Relaxed structures: Fm-3m Li2Te(111) on F-43m InP(111)A

3 cells of Li2Te(111) on 4 of InP(111)A, with [11-2] along [10-1]; the film is strained by +4.8% and +4.8% in the plane and −2.0% along its normal. The learned potential PET-MAD placed the film on the substrate, for up to three pairs of terminations. DFT then relaxed up to 6 Å on each side of the interface, with the rest of the substrate held and the rest of the film rigid, and the same atoms of each slab alone.

The interface (28 In, 30 Li, 28 P and 15 Te atoms), relaxed in r2SCAN+rVV10:
101
Lattice="8.3241 0 0 4.162 7.2089 0 0 0 53.76" pbc="T T F"
In 2.091 1.188 6.773
P 10.403 6.006 7.851
P 4.054 2.339 8.067
P 8.445 2.329 8.059
P 6.247 6.134 8.071
In 6.249 3.601 8.584
In 10.407 3.769 8.994
In 8.472 7.128 8.999
In 12.339 7.119 8.995
P 6.243 3.603 11.278
P 2.084 3.61 11.524
P 4.159 7.205 11.522
P 8.328 7.207 11.524
In 2.081 1.202 12.292
In 6.243 1.202 12.292
In 4.162 4.806 12.292
In 8.324 4.806 12.292
P 2.081 1.202 14.841
P 6.243 1.202 14.841
P 4.162 4.806 14.841
P 8.324 4.806 14.841
In 4.162 2.403 15.69
In 8.324 2.403 15.69
In 6.243 6.007 15.69
In 10.405 6.007 15.69
P 4.162 2.403 18.239
P 8.324 2.403 18.239
P 6.243 6.007 18.239
P 10.405 6.007 18.239
In 0 0 19.089
In 4.162 0 19.089
In 2.081 3.604 19.089
In 6.243 3.604 19.089
P 0 0 21.637
P 4.162 0 21.637
P 2.081 3.604 21.637
P 6.243 3.604 21.637
In 2.081 1.202 22.487
In 6.243 1.202 22.487
In 4.162 4.806 22.487
In 8.324 4.806 22.487
P 2.113 1.125 25.033
P 6.288 1.271 25.033
P 4.08 4.815 25.031
P 8.329 4.804 25.037
In 4.157 2.405 25.833
In 8.421 2.403 25.902
In 6.197 5.915 25.899
In 10.354 6.094 25.905
P 8.566 2.23 28.445
P 5.971 5.869 28.442
P 10.443 6.315 28.446
P 4.151 2.407 28.453
In 6.461 3.452 28.934
In 10.407 3.878 28.937
In 8.088 7.086 28.925
Li 4.181 7.208 29.488
Li 4.143 2.405 31.101
Li 8.306 4.809 31.652
Te 2.967 0.017 31.886
Te 6.799 2.582 31.888
Te 2.665 4.615 31.89
Li 5.724 0.036 32.653
Li 1.304 2.22 32.656
Li 5.406 4.955 32.656
Li 2.838 0.009 34.671
Li 6.864 2.472 34.674
Li 11.042 4.727 34.675
Te 9.664 2.367 35.494
Te 5.51 4.845 35.495
Te 9.734 7.203 35.493
Li 4.14 2.402 36.381
Li 8.302 4.805 36.381
Li 12.464 7.208 36.381
Li 9.692 2.397 38.282
Li 5.53 4.801 38.282
Li 9.692 7.203 38.282
Te 4.144 2.401 39.166
Te 8.306 4.804 39.166
Te 12.468 7.207 39.166
Li 6.915 2.402 40.05
Li 11.077 4.805 40.05
Li 6.915 7.208 40.05
Li 4.143 2.397 41.95
Li 8.305 4.801 41.95
Li 12.467 7.203 41.95
Te 6.918 2.401 42.834
Te 11.08 4.804 42.834
Te 6.918 7.207 42.834
Li 9.686 2.401 43.714
Li 5.524 4.803 43.714
Li 9.686 7.206 43.714
Li 6.925 2.402 45.6
Li 11.087 4.805 45.6
Li 6.925 7.208 45.6
Te 9.696 2.401 46.497
Te 5.534 4.804 46.497
Te 9.696 7.207 46.497
Li 8.309 0.001 47.048
Li 4.147 2.404 47.048
Li 8.309 4.806 47.048

The strained slab of Fm-3m Li2Te(111) alone (30 Li and 15 Te atoms), relaxed in r2SCAN+rVV10:
45
Lattice="8.3241 0 0 4.162 7.2089 0 0 0 28.8" pbc="T T F"
Li 4.141 2.402 6.49
Li 8.303 4.805 6.491
Li 12.466 7.208 6.492
Te 6.916 2.401 7.025
Te 11.078 4.803 7.026
Te 6.916 7.207 7.026
Li 9.691 2.402 7.959
Li 5.529 4.803 7.959
Li 9.689 7.207 7.959
Li 2.746 0 9.831
Li 6.911 2.398 9.831
Li 11.076 4.807 9.831
Te 5.525 -0.001 10.722
Te 9.687 2.402 10.723
Te 5.524 4.805 10.722
Li 8.297 0.001 11.593
Li 4.135 2.404 11.593
Li 8.297 4.806 11.593
Li 9.687 2.399 13.494
Li 5.525 4.802 13.494
Li 9.687 7.205 13.494
Te 8.301 0 14.378
Te 4.139 2.402 14.378
Te 8.301 4.806 14.378
Li 2.748 0.001 15.262
Li 6.91 2.404 15.262
Li 11.072 4.806 15.262
Li 4.138 2.399 17.162
Li 8.3 4.802 17.162
Li 12.462 7.205 17.162
Te 2.751 0 18.046
Te 6.913 2.402 18.046
Te 11.075 4.806 18.046
Li 5.519 -0.001 18.926
Li 9.681 2.402 18.926
Li 5.519 4.805 18.926
Li 2.758 0.001 20.813
Li 6.92 2.404 20.813
Li 11.082 4.806 20.813
Te 5.529 0 21.709
Te 9.691 2.403 21.709
Te 5.529 4.806 21.709
Li 8.304 0.002 22.26
Li 4.142 2.405 22.26
Li 8.304 4.808 22.26

The interface (28 In, 30 Li, 28 P and 15 Te atoms), relaxed in r2SCAN+rVV10:
101
Lattice="8.3241 0 0 4.162 7.2089 0 0 0 53.76" pbc="T T F"
P 4.209 2.432 7.114
P 8.28 2.431 7.111
P 6.242 5.951 7.111
In 0.385 0.223 8.212
In 3.786 0.215 8.204
In 2.081 3.165 8.211
In 6.245 3.604 8.187
P 6.245 3.603 10.748
P 10.407 3.626 10.721
P 8.344 7.197 10.72
P 12.468 7.197 10.722
In 2.082 1.201 11.587
In 6.243 1.217 11.572
In 4.178 4.798 11.572
In 8.311 4.798 11.571
P 2.081 1.202 14.127
P 6.243 1.202 14.127
P 4.162 4.806 14.127
P 8.324 4.806 14.127
In 4.162 2.403 14.977
In 8.324 2.403 14.977
In 6.243 6.007 14.977
In 10.405 6.007 14.977
P 4.162 2.403 17.526
P 8.324 2.403 17.526
P 6.243 6.007 17.526
P 10.405 6.007 17.526
In 0 0 18.375
In 4.162 0 18.375
In 2.081 3.604 18.375
In 6.243 3.604 18.375
P 0 0 20.924
P 4.162 0 20.924
P 2.081 3.604 20.924
P 6.243 3.604 20.924
In 2.081 1.202 21.774
In 6.243 1.202 21.774
In 4.162 4.806 21.774
In 8.324 4.806 21.774
P 2.081 1.202 24.322
P 6.243 1.202 24.322
P 4.162 4.806 24.322
P 8.324 4.806 24.322
In 4.157 2.402 25.182
In 8.319 2.408 25.166
In 6.238 6.005 25.161
In 10.403 6.004 25.191
P 4.074 2.38 27.744
P 8.3 2.462 27.702
P 6.139 6.035 27.73
P 10.426 5.995 27.739
In 6.174 3.596 28.477
In 8.299 7.145 28.49
In 8.243 0.121 28.711
In 10.35 3.615 28.711
Li 5.987 6.099 30.418
Li 6.245 1.054 30.806
P 8.299 0.127 31.17
Te 8.228 7.107 31.345
Te 6.001 3.629 31.371
Te 10.246 3.508 31.472
Li 3.729 5.295 32.206
Li 8.091 2.19 32.423
Li 3.992 2.27 32.416
Li 8.172 4.771 32.367
Li 1.78 0.445 32.785
Li 9.718 6.6 34.093
Li 5.581 4.063 34.445
Te 4.153 6.422 34.901
Te 4.204 1.685 35.032
Te 8.282 4.149 34.994
Li 6.928 1.678 35.864
Li 2.766 4.081 35.864
Li 6.928 6.484 35.864
Li 4.156 1.674 37.764
Li 8.318 4.077 37.764
Li 4.156 6.48 37.764
Te 6.932 1.677 38.648
Te 2.77 4.08 38.648
Te 6.932 6.483 38.648
Li 1.379 1.678 39.532
Li 5.541 4.081 39.532
Li 9.703 6.484 39.532
Li 6.931 1.674 41.432
Li 2.769 4.077 41.432
Li 6.931 6.48 41.432
Te 1.382 1.677 42.316
Te 5.544 4.08 42.316
Te 9.706 6.483 42.316
Li 4.15 1.677 43.196
Li 8.312 4.08 43.196
Li 4.15 6.483 43.196
Li 1.389 1.678 45.083
Li 5.551 4.081 45.083
Li 9.713 6.484 45.083
Te 4.16 1.677 45.979
Te 8.322 4.08 45.979
Te 4.16 6.483 45.979
Li 6.935 1.68 46.53
Li 2.773 4.083 46.53
Li 6.935 6.486 46.53
